Relaxed point defects in ThV2Al20 (Fd-3m)

Each is one defect in a periodic cell, named by the atoms that it adds and removes. Nearby atoms may have rearranged, and its site needn't be the most stable one. Unless it was free, the lattice is the bulk crystal's, which may come from another functional.

One interstitial H atom (Al40HTh2V4), relaxed in r2SCAN with the lattice free:
47
Lattice="7.2536 -7.2259 -0.0218 7.2536 0.0218 7.2259 -0.0079 -7.2121 7.2121" pbc="T T T"
Al 3.771 -5.405 1.773
Al 1.789 -3.433 1.779
Al 4.44 -2.736 2.484
Al 7.98 -8.349 2.645
Al 6.098 -6.374 2.742
H 9.283 -7.082 3.449
Al 1.791 -5.402 3.756
Al 4.446 -4.694 4.427
Al 2.491 -2.757 4.44
Al 7.98 -6.277 4.717
Al 7.395 -9 5.367
Al 5.397 -7.042 5.392
Th 5.408 -1.782 5.397
Al 8.082 -11.661 6.088
Al 2.749 -6.364 6.098
Al 11.693 -6.094 6.33
Al 9.744 -8.05 6.351
Al 6.355 -4.688 6.375
Al 8.329 -2.746 6.362
Al 9.043 -5.389 7.026
Al 10.851 -10.829 7.197
V 7.229 -7.199 7.19
Al 5.425 -9.02 7.353
Al 6.12 -11.666 8.034
Al 8.082 -9.72 8.029
Al 2.75 -8.321 8.017
Al 4.721 -6.364 8.034
Al 11.7 -8.037 8.288
Al 6.355 -2.76 8.303
Th 9.047 -12.669 9.037
Al 9.044 -7.367 8.996
Al 7.07 -5.392 9.007
Al 6.418 -8.056 9.69
Al 11.974 -11.644 9.958
Al 10.003 -9.708 9.958
Al 12.65 -9.003 10.635
Al 3.893 -7.094 10.709
Al 7.208 -10.785 10.771
V 14.483 -10.8 10.793
V 10.85 -7.187 10.802
Al 8.339 -8.034 11.65
Al 6.418 -6.074 11.671
Al 10.004 -11.627 11.915
Al 12.679 -10.964 12.614
Al 10.683 -8.994 12.609
Al 14.461 -14.381 14.378
V 10.854 -10.797 14.412
